Relaxed crystal structures

Cu4Zn3 (R-3m), relaxed in r2SCAN:
{"group": "R-3m", "cell": {"a": 4.125, "c": 17.619}, "sites": [["Zn", "3a", 0, 0, 0], ["Cu", "6c", 0, 0, 0.1412], ["Cu", "6c", 0, 0, 0.4293], ["Zn", "6c", 0, 0, 0.2801]]}

RhCu4Zn2 (R-3m), relaxed in r2SCAN:
{"group": "R-3m", "cell": {"a": 4.093, "c": 17.824}, "sites": [["Rh", "3a", 0, 0, 0], ["Cu", "6c", 0, 0, 0.1454], ["Cu", "6c", 0, 0, 0.4292], ["Zn", "6c", 0, 0, 0.2826]]}

Ni2Cu3Zn2 (R-3m), relaxed in r2SCAN:
{"group": "R-3m", "cell": {"a": 4.028, "c": 17.278}, "sites": [["Cu", "3a", 0, 0, 0], ["Cu", "6c", 0, 0, 0.1433], ["Ni", "6c", 0, 0, 0.428], ["Zn", "6c", 0, 0, 0.2835]]}

RuCu4Zn2 (R-3m), relaxed in r2SCAN:
{"group": "R-3m", "cell": {"a": 4.104, "c": 17.76}, "sites": [["Ru", "3a", 0, 0, 0], ["Cu", "6c", 0, 0, 0.1443], ["Cu", "6c", 0, 0, 0.4276], ["Zn", "6c", 0, 0, 0.2817]]}

Pd2Cu3Zn2 (R-3m), relaxed in r2SCAN:
{"group": "R-3m", "cell": {"a": 4.173, "c": 18.119}, "sites": [["Cu", "3a", 0, 0, 0], ["Cu", "6c", 0, 0, 0.1385], ["Zn", "6c", 0, 0, 0.4287], ["Pd", "6c", 0, 0, 0.283]]}

RhCuZn2 (P4/mmm), relaxed in r2SCAN:
{"group": "P4/mmm", "cell": {"a": 3.027, "c": 5.633}, "sites": [["Rh", "1a", 0, 0, 0], ["Cu", "1b", 0, 0, 0.5], ["Zn", "2h", 0.5, 0.5, 0.2537]]}

RhCuZn2 (P4/mmm), relaxed in r2SCAN:
{"group": "P4/mmm", "cell": {"a": 3.842, "c": 3.492}, "sites": [["Rh", "1a", 0, 0, 0], ["Cu", "1c", 0.5, 0.5, 0], ["Zn", "2e", 0, 0.5, 0.5]]}

Cu4Zn3 (C2/m), relaxed in r2SCAN:
{"group": "C2/m", "cell": {"a": 7.947, "b": 3.71, "c": 5.945, "beta": 100.78}, "sites": [["Cu", "4i", 0.1424, 0, 0.4265], ["Cu", "4i", 0.286, 0, 0.8552], ["Zn", "2a", 0, 0, 0], ["Zn", "4i", 0.4241, 0, 0.2883]]}
